Relaxed structures from a DFT study of the aqueous cleavage of the B-O bond of B(OH)2-OB(OH)2 (a cluster model of B2O3) by F⁻; 3 further explicit waters

They can include metastable forms and fragments. Learned potentials proposed many of the starting structures.

The reactants' complex (2 B, 1 F, 10 H and 8 O atoms, charge -1, singlet), relaxed in B3LYP-D4 in a continuum of water:
21
pbc="F F F"
O 1.659 2.023 0.031
B 1.822 0.864 0.722
O 2.947 0.736 1.501
O 0.866 -0.132 0.623
B 0.801 -1.382 1.208
O 1.837 -1.762 2.037
O -0.246 -2.206 0.975
F -2 -1.282 -0.58
O -0.669 -0.421 -2.645
O -2.463 1.092 0.368
O -0.587 2.079 -1.422
H 0.821 2.047 -0.512
H 2.973 -0.127 1.949
H 1.731 -2.647 2.416
H -0.947 -1.827 0.35
H 0.196 -0.858 -2.628
H -1.169 -0.805 -1.871
H -2.35 0.163 0.019
H -3.386 1.323 0.187
H -0.541 1.254 -1.962
H -1.294 1.867 -0.767

The products' complex (2 B, 1 F, 10 H and 8 O atoms, charge -1, singlet), relaxed in B3LYP-D4 in a continuum of water:
21
pbc="F F F"
O 0.194 1.533 0.624
B -0.362 2.118 -0.487
O 0.237 3.293 -0.9
O -1.432 1.629 -1.178
B -1.364 -1.525 0.271
O -2.418 -0.71 -0.345
O -0.32 -1.805 -0.706
F -1.941 -2.77 0.747
O 2.866 0.782 0.618
O -0.793 -0.793 1.407
O 2.274 -1.963 0.237
H -0.214 0.666 0.913
H -0.185 3.666 -1.687
H -3.149 -0.556 0.271
H -0.635 -2.376 -1.421
H 1.948 1.138 0.593
H 3.296 1.154 -0.168
H -1.803 0.765 -0.843
H -0.065 -1.287 1.812
H 1.355 -1.939 -0.118
H 2.511 -1.018 0.359

An intermediate (2 B, 1 F, 10 H and 8 O atoms, charge -1, singlet), relaxed in B3LYP-D4 in a continuum of water:
21
pbc="F F F"
O -1.469 -1.342 1.77
B -1.384 -0.059 1.294
O -2.515 0.719 1.446
O -0.245 0.43 0.713
B -0.144 1.684 -0.065
O -0.451 1.363 -1.456
O -1.042 2.741 0.407
F 1.222 2.133 0.068
O 1.115 -0.547 -2.619
O 0.555 -3.133 1.244
O 1.903 -1.15 -0.004
H -0.699 -1.93 1.577
H -2.31 1.621 1.113
H -0.492 2.165 -1.996
H 1.784 -0.091 -3.151
H 1.77 -1.068 -0.975
H 0.551 0.178 -2.241
H -0.689 3.163 1.204
H 1.126 -2.531 0.7
H 1.201 -0.553 0.349
H 0.214 -3.792 0.621

A reactant or product on its own (2 B, 4 H and 5 O atoms, singlet), relaxed in B3LYP-D4 in a continuum of water:
11
pbc="F F F"
O -1.681 0.361 0.338
B -0.535 0.169 1.065
O -0.56 0.254 2.427
O 0.64 -0.108 0.405
B 0.879 -0.234 -0.95
O -0.086 -0.09 -1.907
O 2.169 -0.518 -1.303
H -2.469 0.553 0.869
H 0.305 0.103 2.837
H -0.958 0.109 -1.522
H 2.296 -0.598 -2.26
